Relaxed structures from a DFT study of interstitial H near the interface of ZrO2/SiO2 on Si(001)

They can include metastable forms and reference structures, such as a clean host or a free molecule. Learned potentials proposed many of the starting structures, and made any amorphous part.

A periodic cell (H9O260Si244Zr66, charge -1), relaxed in HSE06:
579
Lattice="10.8885 10.8885 0 -10.8885 10.8885 0 1.0815 -0.3679 38.1182" pbc="T T T"
O -2.564 8.103 0.242
O -8.03 13.604 0.189
O 2.86 13.604 0.183
O -2.565 18.993 0.242
Si -1.42 9.255 0.287
Si -6.85 14.725 0.309
Si 4.037 14.726 0.303
Si -1.421 20.144 0.287
Si 1.6 1.715 0.441
Si 2.01 7.041 0.386
Si 1.601 12.603 0.434
Si 2.008 17.928 0.385
Si -3.683 6.962 0.519
Si -6.781 9.378 0.46
Si 4.11 9.381 0.463
Si -3.684 17.853 0.52
Si -1.707 3.563 0.649
Si -3.379 12.671 0.594
Si 7.509 12.673 0.595
Si -1.709 14.451 0.647
Si 0.248 8.134 1.57
Si 0.248 19.023 1.57
Si 3.027 5.449 1.738
Si -8.059 10.932 1.654
Si -2.405 10.893 1.739
Si 2.83 10.934 1.653
Si 8.483 10.894 1.74
Si -5.213 13.655 1.686
Si 5.675 13.658 1.684
Si 3.027 16.337 1.734
Si -2.578 5.375 1.831
Si -5.251 8.179 1.777
Si 5.638 8.181 1.78
Si -2.579 16.264 1.829
Si 0.105 2.747 1.883
Si 0.106 13.635 1.876
Si -1.1 6.785 3.025
Si -9.362 9.522 3.028
Si 1.527 9.523 3.026
Si -6.615 12.257 3.01
Si 4.273 12.26 3.009
Si -1.101 17.673 3.023
Si 1.561 4.148 3.095
Si -3.853 9.561 3.076
Si 7.036 9.563 3.077
Si 1.561 15.036 3.09
Si -1.107 1.282 3.221
Si -3.966 4.098 3.186
Si -6.55 6.788 3.151
Si 4.338 6.789 3.153
Si -1.105 12.171 3.216
Si -3.965 14.985 3.186
Si -7.977 8.179 4.415
Si -2.483 8.155 4.401
Si 2.91 8.182 4.415
Si -5.257 10.905 4.415
Si 5.63 10.908 4.415
Si -7.959 13.619 4.409
Si 2.928 13.621 4.407
Si -2.482 19.044 4.4
Si -2.542 2.7 4.468
Si 0.213 5.478 4.471
Si -10.634 10.825 4.526
Si 0.254 10.827 4.523
Si -2.538 13.586 4.464
Si 0.214 16.366 4.466
Si -5.25 5.457 4.565
Si -5.248 16.345 4.564
Si -1.16 4.084 5.807
Si 4.252 4.073 5.836
Si -3.835 6.827 5.834
Si 1.566 6.838 5.812
Si -6.604 9.533 5.792
Si -1.153 9.49 5.827
Si 4.284 9.537 5.792
Si -3.905 12.243 5.811
Si 6.978 12.245 5.815
Si -9.284 12.25 5.819
Si 1.603 12.253 5.816
Si -1.156 14.97 5.802
Si 4.248 14.963 5.836
Si -3.833 17.715 5.832
Si 1.566 17.722 5.811
Si -1.153 20.376 5.829
Si -2.527 10.877 7.15
Si 8.361 10.878 7.148
Si 0.211 2.719 7.166
Si -2.502 5.442 7.2
Si 2.909 5.466 7.168
Si -5.229 8.182 7.173
Si 0.204 8.153 7.199
Si 5.661 8.184 7.168
Si -7.937 10.896 7.194
Si 2.948 10.901 7.192
Si -5.248 13.61 7.173
Si 0.211 13.608 7.165
Si 5.63 13.611 7.177
Si -2.497 16.328 7.194
Si 2.906 16.352 7.173
Si 0.206 19.035 7.199
Si -1.175 1.353 8.512
Si -3.898 4.075 8.537
Si 1.556 4.111 8.523
Si -6.598 6.802 8.53
Si 4.294 6.804 8.524
Si -9.319 9.518 8.534
Si -3.863 9.539 8.54
Si 1.568 9.527 8.534
Si 7.024 9.541 8.536
Si -1.175 12.244 8.512
Si -3.887 14.964 8.534
Si 1.556 14.995 8.53
Si -1.151 6.805 8.572
Si -6.572 12.259 8.556
Si 4.302 12.264 8.565
Si -1.146 17.683 8.572
Si 2.955 2.78 9.865
Si -5.252 5.436 9.908
Si 0.205 5.442 9.92
Si 5.649 5.442 9.897
Si -7.94 8.173 9.902
Si -2.528 8.17 9.926
Si 2.953 8.179 9.892
Si 8.365 8.168 9.911
Si -5.193 10.908 9.911
Si 0.164 10.865 9.87
Si 5.689 10.91 9.904
Si 11.056 10.857 9.867
Si -2.538 13.592 9.898
Si 8.344 13.59 9.892
Si 2.938 13.665 9.89
Si 0.204 16.318 9.931
Si 1.567 1.375 11.1
Si 1.54 12.266 11.133
Si -1.21 4.086 11.231
Si -6.535 9.531 11.238
Si 4.355 9.533 11.236
Si 4.313 4.102 11.304
Si -3.907 6.802 11.267
Si 1.581 6.824 11.251
Si 6.989 6.812 11.258
Si -1.189 9.541 11.309
Si 9.704 9.521 11.305
Si -3.863 12.247 11.333
Si 7.022 12.241 11.326
Si -1.204 14.962 11.254
Si 4.303 14.986 11.326
Si 1.582 17.696 11.263
Si -7.919 10.978 12.441
Si 2.962 10.969 12.441
Si 0.181 2.659 12.45
Si 0.155 13.531 12.52
Si -2.559 5.448 12.629
Si 2.963 5.519 12.635
Si 0.217 8.175 12.617
Si -2.556 16.348 12.622
Si 0.216 19.043 12.627
Si -5.215 8.172 12.674
Si 5.69 8.185 12.671
Si 8.327 10.838 12.73
Si -5.216 13.624 12.701
Si 5.674 13.61 12.707
Si 2.944 16.39 12.671
Si -2.556 10.858 12.753
Si 1.525 4.051 13.736
Si -9.219 9.6 13.771
Si 1.654 9.616 13.788
Si 1.517 14.914 13.797
Si 9.798 12.206 13.927
Si -1.164 6.82 13.967
Si -6.616 12.215 13.976
Si -1.14 12.222 14.037
Si 4.273 12.19 13.971
Si -1.15 17.673 13.988
Si -6.644 6.917 14.096
Si 4.247 6.933 14.072
Si -3.895 15.026 14.075
Si 7.009 14.988 14.095
Si -3.894 9.481 14.182
Si 7.019 9.467 14.206
Si 2.612 2.539 15.112
Si 0.034 5.181 15.102
Si 2.642 13.4 15.148
Si 0.564 0.19 15.176
Si -2.142 2.929 15.226
Si 0.559 11.082 15.227
Si 0.01 16.023 15.167
Si -7.61 8.784 15.254
Si 3.266 8.772 15.252
Si -5.794 10.407 15.265
Si 5.097 10.389 15.268
Si -2.24 13.861 15.311
Si -5.034 5.772 15.366
Si 5.835 5.793 15.363
Si 8.268 7.823 15.531
Si -2.648 7.864 15.501
O 1.56 1.401 15.619
O -1.055 4.077 15.689
O 1.571 12.283 15.668
O -3.816 6.77 15.78
O 7.059 6.772 15.808
O -1.096 14.947 15.776
H 0.813 5.808 16.19
H 0.824 16.652 16.223
O 2.976 3.367 16.459
O 3.126 14.189 16.481
O 0.327 10.24 16.613
O 8.302 12.98 16.562
O -2.917 13.135 16.606
O 0.317 21.16 16.579
O 2.482 8.624 16.713
H -5.511 10.823 16.667
H 5.371 10.823 16.668
O 2.493 19.572 16.718
O 5.087 5.475 16.769
O 5.148 16.342 16.8
O -1.997 8.138 16.99
O -1.927 18.926 17.008
Si 1.293 9.344 17.58
Si 1.309 20.317 17.568
O -5.161 14.047 17.729
O 6.599 14.452 17.741
Si 2.458 3.466 17.991
O -0.943 5.942 18.022
Si -3.625 13.571 18.009
Si 7.906 13.558 18.023
O 0.929 3.995 18.052
Si 5.078 4.59 18.113
Si 2.774 14.272 18.061
Si 5.474 15.522 18.146
O -0.645 16.845 18.093
Si -1.135 7.538 18.242
O 0.324 8.24 18.256
O 1.452 15.161 18.309
Si -1.02 18.409 18.272
O 0.361 19.249 18.306
O -1.689 3.472 18.577
O 2.671 12.775 18.623
H -2.876 14.681 18.571
O 2.634 2.025 18.671
Si -0.465 4.54 18.692
O 3.553 4.467 18.657
O 2.007 10.235 18.721
O -8.865 10.365 18.673
O 4.087 14.947 18.725
O -3.741 12.319 18.999
O 7.409 12.415 19.027
Si 0.134 15.759 19.061
O 6 5.28 19.253
O -4.759 5.508 19.333
Si 2.084 11.619 19.572
Si -8.817 11.711 19.572
O -0.872 14.628 19.616
O -1.896 7.773 19.678
O -1.827 18.624 19.687
O 0.556 1.259 19.961
O 0.586 12.076 19.957
O -4.24 10.036 20.084
O 6.656 10.101 20.06
O -0.192 4.797 20.251
Si -3.436 11.446 20.308
Si 7.516 11.464 20.325
O -1.82 11.276 20.41
O 9.113 11.197 20.506
O 0.401 16.492 20.474
Si -4.526 16.049 20.826
Si -4.466 5.189 20.893
O -7.943 11.512 20.909
O 2.97 11.456 20.907
Si -0.502 1.052 21.137
Si -0.533 11.969 21.086
O -3.041 4.544 21.241
Si -1.69 8.012 21.278
O -3.056 15.605 21.295
Si -1.638 18.867 21.285
O 6.24 6.668 21.435
Zr -4.916 8.799 21.426
Zr 5.977 8.799 21.371
O -5.62 15.033 21.498
O 5.297 15.07 21.501
Zr -0.972 15.421 21.507
O -4.52 6.665 21.571
O -0.501 8.962 21.601
O -3.86 12.086 21.721
O 7.059 12.125 21.715
O -0.529 19.896 21.662
O 3.264 5.783 21.761
O 3.265 16.666 21.762
Zr -1.131 4.495 21.906
O -6.775 8.245 21.946
O -0.841 2.443 21.959
O 4.112 8.275 21.989
O 7.852 8.492 22.041
O -0.808 13.341 21.963
O -1.551 6.612 22.14
O -3.019 8.579 22.119
O 2.848 3.171 22.245
O 2.88 14.051 22.209
O -1.467 17.487 22.175
Si 3.893 4.384 22.28
O 1.531 7.693 22.26
Si 3.91 15.275 22.268
O 1.537 18.6 22.28
O 0.149 0.313 22.425
O 0.047 11.166 22.388
Si 3.003 7.201 22.474
Si 3.003 18.086 22.468
O -5.546 10.3 22.685
O 5.379 10.298 22.656
Zr -7.735 11.938 22.833
Zr 3.16 11.927 22.823
Zr 0.668 9.26 23.19
O 0.376 15.628 23.177
Zr 0.683 20.145 23.212
O 0.414 4.823 23.25
Zr -3.306 17.404 23.268
Zr -3.296 6.646 23.411
O -8.306 9.992 23.374
O 2.561 9.98 23.363
Zr -4.321 11.748 23.63
Zr 6.579 11.758 23.614
O -6.013 12.846 23.699
O 4.892 12.848 23.668
O 1.614 1.829 23.83
O 1.599 12.703 23.759
O 3.848 4.61 23.933
O -4.416 5.038 23.947
O 3.866 15.489 23.921
O -4.459 15.871 23.908
O -2.021 4.894 24.034
O 5.883 7.591 24.049
Zr -0.479 12.48 23.979
Zr -0.45 1.564 24.06
O 3.334 7.218 24.14
O -5.015 7.631 24.109
O -2.505 12.869 24.087
O 8.417 12.901 24.095
O -2.062 15.756 24.083
O 3.339 18.11 24.136
Zr 4.441 9.197 24.198
Zr 1.84 14.723 24.2
Zr 1.865 3.838 24.27
Zr -6.472 9.222 24.252
Zr -0.482 16.925 24.697
Zr -0.459 6.048 24.843
O 0.565 7.856 24.77
O -0.246 10.662 24.825
O -2.225 18.302 24.778
O 0.545 18.766 24.77
O -2.173 7.459 24.885
O 10.646 10.646 24.854
O -4.656 10.151 24.996
O 6.228 10.158 24.974
Zr 5.047 5.954 25.079
Zr -3.364 14.524 25.109
Zr 7.511 14.523 25.134
Zr 5.021 16.838 25.091
O -7.163 11.204 25.214
O 3.714 11.222 25.172
O 0.125 13.953 25.332
O 0.118 3.084 25.368
O 1.36 16.389 25.471
O 1.377 5.499 25.572
O -4.317 12.562 25.649
O 6.576 12.584 25.62
Zr -6.34 13.1 25.849
Zr 4.528 13.102 25.808
O 2.716 3.028 26.009
O 2.709 13.92 25.965
Zr 2.148 7.332 26.121
O -7.198 8.756 26.145
O 3.717 8.776 26.116
O -5.29 14.918 26.057
O 5.588 14.919 26.054
Zr 2.099 18.199 26.111
O 6.686 6.297 26.431
O -4.206 6.298 26.453
O 3.761 6.042 26.623
O -2.274 9.78 26.635
O 8.595 9.769 26.583
O -1.079 16.945 26.629
O 3.726 16.918 26.62
O -1.113 6.013 26.715
Zr 8.316 7.575 26.781
Zr 6.808 10.662 26.848
Zr -2.591 7.6 26.893
Zr 10.511 10.409 26.913
Zr -0.352 10.456 26.873
Zr -4.066 10.674 26.867
O 1.473 0.787 27.014
O -2.904 3.762 27.036
O 1.286 9.142 26.994
Zr -7.858 10.469 27.038
Zr 3.039 10.477 27.012
O 1.485 11.687 26.997
O -2.898 14.649 27.031
O 1.29 20.031 27.009
O 9.931 12.347 27.169
O -0.944 12.374 27.173
Zr 0.94 13.63 27.218
Zr 0.942 2.728 27.269
O -6.174 11.79 27.485
O 4.708 11.798 27.454
O -4.387 8.849 27.704
O 6.474 8.863 27.686
Zr -4.396 4.925 28.009
Zr -4.378 15.809 27.99
O -0.915 7.939 28.148
O -0.894 18.883 28.075
O 1.912 6.893 28.183
O 1.837 17.732 28.164
O -0.503 3.929 28.333
O -3.615 12.043 28.313
O 7.259 12.031 28.3
O -0.485 14.845 28.296
O 2.258 14.648 28.433
O 2.249 3.781 28.455
Zr -1.989 13.41 28.533
Zr 8.883 13.383 28.529
Zr 3.368 5.487 28.621
O -5.969 14.56 28.585
O 4.912 14.572 28.6
Zr 3.344 16.364 28.616
O -2.827 17.08 28.616
O -2.869 6.187 28.677
Zr -0.895 16.809 28.788
Zr -0.934 5.883 28.881
O -5.701 6.408 28.974
O 5.218 6.405 28.976
O -8.082 9.671 29.022
O 2.805 9.693 29.001
O -0.256 10.345 28.997
O 10.626 10.355 29.02
Zr 0.833 8.531 29.11
Zr 0.834 19.428 29.116
Zr -5.276 12.779 29.346
Zr 5.6 12.771 29.34
O 0.902 1.891 29.534
Zr -5.108 8.336 29.538
Zr 5.789 8.34 29.523
O 0.877 12.787 29.536
O -3.589 14.363 29.558
O 7.297 14.352 29.556
O -5.48 10.495 29.815
O 5.406 10.513 29.809
O -7.155 12.405 30.046
O 3.722 12.409 30.031
O 0.129 17.881 30.239
O 0.167 6.965 30.258
Zr 2.337 13.863 30.345
Zr 2.357 2.979 30.355
O -1.656 12.741 30.423
O 9.243 12.753 30.427
O 2.894 5.117 30.515
O 7.39 8.233 30.543
O 2.845 16.009 30.504
O -3.505 8.229 30.552
Zr -7.275 10.366 30.677
Zr 3.605 10.368 30.662
Zr -0.011 11.38 30.728
Zr 10.89 11.388 30.749
O -1.335 4.639 30.947
O -1.332 15.497 30.942
O 0.934 9.374 31.028
O 0.932 20.269 31.041
O -6.442 8.493 31.08
O 4.447 8.499 31.063
O -5.033 13.388 31.422
O 5.857 13.379 31.417
Zr -2.96 14.144 31.557
Zr 7.922 14.139 31.556
O 1.953 0.879 31.784
O 1.078 3.704 31.845
O 1.949 11.762 31.77
O 1.08 14.575 31.864
Si -3.171 8.431 32.117
Si 7.714 8.433 32.109
O 3.533 3.41 32.228
Si -0.291 4.508 32.159
O 3.541 14.31 32.206
Si -0.293 15.382 32.155
O -3.803 4.938 32.273
Zr 0.283 7.901 32.307
O -3.801 15.831 32.274
Zr 0.273 18.787 32.306
O 2.432 7.231 32.428
O -1.704 7.885 32.372
O -1.003 10.979 32.447
O 2.428 18.117 32.431
O -1.712 18.776 32.38
O -3.424 9.974 32.505
O 7.461 9.977 32.497
O 9.884 10.986 32.455
Zr 2.536 5.203 32.627
Zr 2.528 16.086 32.625
Si -6.048 13.499 32.69
Si 4.837 13.5 32.681
O 0.359 5.842 32.78
O -3.045 12.62 32.815
O 7.841 12.62 32.816
O 0.356 16.726 32.759
O 6.532 7.606 32.942
O -7.677 9.859 32.88
O 3.209 9.86 32.873
O -4.348 7.602 32.951
Zr -6.81 7.977 33.149
Zr 4.084 7.983 33.138
Si -2.466 11.151 33.103
Si 8.417 11.151 33.105
O -6.633 12.029 33.077
O 4.244 12.035 33.069
O 4.758 5.968 33.153
Si -8.14 11.383 33.165
Si 2.74 11.384 33.154
O 4.761 16.856 33.159
O -1.065 3.608 33.298
Si -4.484 5.956 33.289
Si 6.402 5.959 33.286
O -1.068 14.497 33.305
O -5.453 14.199 34.041
O 5.431 14.198 34.034
O 0.303 8.715 34.126
O 0.301 19.599 34.125
O 1.933 0.794 34.495
O 1.925 11.687 34.484
O 2.444 5.233 34.592
O 2.432 16.119 34.59
O -3.676 5.842 34.704
O -2.606 10.972 34.73
O 8.273 10.968 34.73
O -3.682 16.741 34.703
Si -0.871 3.444 34.945
Si -0.875 14.335 34.95
O 3.429 7.638 35.001
O 3.42 18.522 35.008
O 0.647 2.886 35.315
O 0.643 13.776 35.319
O 3.503 2.523 35.545
O -1.24 4.906 35.518
O -1.615 7.457 35.453
O -2.065 13.397 35.471
O 3.5 13.412 35.539
O 8.827 13.392 35.463
O -1.245 15.799 35.52
O -1.622 18.351 35.454
Si 1.975 1.941 35.646
Si 2.459 6.476 35.622
Si -0.125 8.137 35.559
Si 1.972 12.829 35.64
Si -5.762 13.675 35.565
Si 5.123 13.676 35.559
Si 2.449 17.359 35.624
Si -0.13 19.025 35.56
Si -2.39 6.055 35.68
O -4.663 12.463 35.708
O 6.224 12.467 35.705
Si -2.396 16.948 35.68
Si -3.052 12.138 35.751
Si 7.834 12.139 35.75
O 0.956 6.997 35.928
O 0.946 17.881 35.931
O -0.082 9.208 36.813
O -5.444 14.665 36.827
O 5.441 14.667 36.821
O -0.083 20.098 36.812
O 1.891 1.234 37.105
O 2.887 5.906 37.087
O 1.893 12.118 37.098
O 2.878 16.789 37.089
O -3.022 5.999 37.177
O -3.028 16.892 37.178
O -2.728 11.675 37.258
O 8.16 11.679 37.257
H -0.144 3.624 37.441
H -5.051 9.588 37.372
H 5.841 9.59 37.374
H -0.147 14.514 37.438
O -6.784 7.882 38.1
O 4.107 7.886 38.104
